Relaxed structures: HgGa4Sb4Te

In HgGa4Sb4Te, every Sb atom was replaced by P, As or Bi. Each began in the structure of HgGa4Sb4Te, and the atoms and the lattice relaxed within its symmetry.

HgGa4Sb4Te (R3m), relaxed in HISS:
{"group": "R3m", "cell": {"a": 4.35, "c": 53.896}, "sites": [["Ga", "3a", 0, 0, 0.1962], ["Ga", "3a", 0, 0, 0.3993], ["Ga", "3a", 0, 0, 0.5943], ["Ga", "3a", 0, 0, 0.7978], ["Hg", "3a", 0, 0, 0.9999], ["Sb", "3a", 0, 0, 0.0502], ["Sb", "3a", 0, 0, 0.2453], ["Sb", "3a", 0, 0, 0.4485], ["Sb", "3a", 0, 0, 0.8469], ["Te", "3a", 0, 0, 0.6429]]}

HgGa4P4Te (R3m), relaxed in HISS:
{"group": "R3m", "cell": {"a": 3.928, "c": 50.011}, "sites": [["Ga", "3a", 0, 0, 0.1936], ["Ga", "3a", 0, 0, 0.4027], ["Ga", "3a", 0, 0, 0.5889], ["Ga", "3a", 0, 0, 0.7982], ["Hg", "3a", 0, 0, 0.0062], ["P", "3a", 0, 0, 0.0546], ["P", "3a", 0, 0, 0.2409], ["P", "3a", 0, 0, 0.4499], ["P", "3a", 0, 0, 0.8454], ["Te", "3a", 0, 0, 0.6408]]}

HgGa4As4Te (R3m), relaxed in PBEsol:
{"group": "R3m", "cell": {"a": 4.08, "c": 51.398}, "sites": [["As", "3a", 0, 0, 0.1541], ["As", "3a", 0, 0, 0.5505], ["As", "3a", 0, 0, 0.7577], ["As", "3a", 0, 0, 0.9467], ["Ga", "3a", 0, 0, 0.202], ["Ga", "3a", 0, 0, 0.4095], ["Ga", "3a", 0, 0, 0.5984], ["Ga", "3a", 0, 0, 0.8057], ["Hg", "3a", 0, 0, 0.9959], ["Te", "3a", 0, 0, 0.3584]]}

HgGa4As4Te (R3m), relaxed in HSE06:
{"group": "R3m", "cell": {"a": 4.097, "c": 51.637}, "sites": [["As", "3a", 0, 0, 0.1541], ["As", "3a", 0, 0, 0.5505], ["As", "3a", 0, 0, 0.7576], ["As", "3a", 0, 0, 0.9468], ["Ga", "3a", 0, 0, 0.202], ["Ga", "3a", 0, 0, 0.4092], ["Ga", "3a", 0, 0, 0.5984], ["Ga", "3a", 0, 0, 0.8055], ["Hg", "3a", 0, 0, 0.996], ["Te", "3a", 0, 0, 0.3585]]}

HgGa4As4Te (R3m), relaxed in HISS:
{"group": "R3m", "cell": {"a": 4.066, "c": 51.266}, "sites": [["As", "3a", 0, 0, 0.0532], ["As", "3a", 0, 0, 0.2423], ["As", "3a", 0, 0, 0.4495], ["As", "3a", 0, 0, 0.8459], ["Ga", "3a", 0, 0, 0.1945], ["Ga", "3a", 0, 0, 0.4016], ["Ga", "3a", 0, 0, 0.5907], ["Ga", "3a", 0, 0, 0.7981], ["Hg", "3a", 0, 0, 0.004], ["Te", "3a", 0, 0, 0.6415]]}

HgGa4Bi4Te (R3m), relaxed in PBEsol:
{"group": "R3m", "cell": {"a": 4.502, "c": 55.177}, "sites": [["Bi", "3a", 0, 0, 0.049], ["Bi", "3a", 0, 0, 0.2467], ["Bi", "3a", 0, 0, 0.448], ["Bi", "3a", 0, 0, 0.8473], ["Ga", "3a", 0, 0, 0.1969], ["Ga", "3a", 0, 0, 0.3982], ["Ga", "3a", 0, 0, 0.5959], ["Ga", "3a", 0, 0, 0.7976], ["Hg", "3a", 0, 0, 0.9978], ["Te", "3a", 0, 0, 0.6438]]}

HgGa4Bi4Te (R3m), relaxed in HSE06:
{"group": "R3m", "cell": {"a": 4.518, "c": 55.537}, "sites": [["Bi", "3a", 0, 0, 0.0491], ["Bi", "3a", 0, 0, 0.2465], ["Bi", "3a", 0, 0, 0.448], ["Bi", "3a", 0, 0, 0.8473], ["Ga", "3a", 0, 0, 0.1969], ["Ga", "3a", 0, 0, 0.3984], ["Ga", "3a", 0, 0, 0.5958], ["Ga", "3a", 0, 0, 0.7977], ["Hg", "3a", 0, 0, 0.9981], ["Te", "3a", 0, 0, 0.6435]]}

HgGa4Bi4Te (R3m), relaxed in HISS:
{"group": "R3m", "cell": {"a": 4.48, "c": 55.129}, "sites": [["Bi", "3a", 0, 0, 0.0491], ["Bi", "3a", 0, 0, 0.2465], ["Bi", "3a", 0, 0, 0.4481], ["Bi", "3a", 0, 0, 0.8473], ["Ga", "3a", 0, 0, 0.1969], ["Ga", "3a", 0, 0, 0.3984], ["Ga", "3a", 0, 0, 0.5958], ["Ga", "3a", 0, 0, 0.7977], ["Hg", "3a", 0, 0, 0.9981], ["Te", "3a", 0, 0, 0.6435]]}

HgGa4Bi4Te (R3m), held on the lattice of HgGa4Sb4Te, relaxed in r2SCAN:
{"group": "R3m", "cell": {"a": 4.379, "c": 54.239}, "sites": [["Bi", "3a", 0, 0, 0.0494], ["Bi", "3a", 0, 0, 0.2462], ["Bi", "3a", 0, 0, 0.4481], ["Bi", "3a", 0, 0, 0.8472], ["Ga", "3a", 0, 0, 0.1968], ["Ga", "3a", 0, 0, 0.3987], ["Ga", "3a", 0, 0, 0.5955], ["Ga", "3a", 0, 0, 0.7978], ["Hg", "3a", 0, 0, 0.9984], ["Te", "3a", 0, 0, 0.6432]]}

HgGa4Bi4Te (R3m), held on the lattice of HgGa4Sb4Te, relaxed in PBEsol:
{"group": "R3m", "cell": {"a": 4.364, "c": 53.89}, "sites": [["Bi", "3a", 0, 0, 0.0491], ["Bi", "3a", 0, 0, 0.2464], ["Bi", "3a", 0, 0, 0.4481], ["Bi", "3a", 0, 0, 0.8473], ["Ga", "3a", 0, 0, 0.1969], ["Ga", "3a", 0, 0, 0.3985], ["Ga", "3a", 0, 0, 0.5957], ["Ga", "3a", 0, 0, 0.7978], ["Hg", "3a", 0, 0, 0.998], ["Te", "3a", 0, 0, 0.6436]]}

HgGa4Bi4Te (R3m), held on the lattice of HgGa4Sb4Te, relaxed in HSE06:
{"group": "R3m", "cell": {"a": 4.384, "c": 54.221}, "sites": [["Bi", "3a", 0, 0, 0.0492], ["Bi", "3a", 0, 0, 0.2463], ["Bi", "3a", 0, 0, 0.4481], ["Bi", "3a", 0, 0, 0.8472], ["Ga", "3a", 0, 0, 0.1968], ["Ga", "3a", 0, 0, 0.3986], ["Ga", "3a", 0, 0, 0.5956], ["Ga", "3a", 0, 0, 0.7977], ["Hg", "3a", 0, 0, 0.9982], ["Te", "3a", 0, 0, 0.6434]]}

HgGa4Bi4Te (R3m), held on the lattice of HgGa4Sb4Te, relaxed in HISS:
{"group": "R3m", "cell": {"a": 4.351, "c": 53.86}, "sites": [["Bi", "3a", 0, 0, 0.0492], ["Bi", "3a", 0, 0, 0.2463], ["Bi", "3a", 0, 0, 0.4481], ["Bi", "3a", 0, 0, 0.8472], ["Ga", "3a", 0, 0, 0.1968], ["Ga", "3a", 0, 0, 0.3986], ["Ga", "3a", 0, 0, 0.5956], ["Ga", "3a", 0, 0, 0.7977], ["Hg", "3a", 0, 0, 0.9983], ["Te", "3a", 0, 0, 0.6433]]}
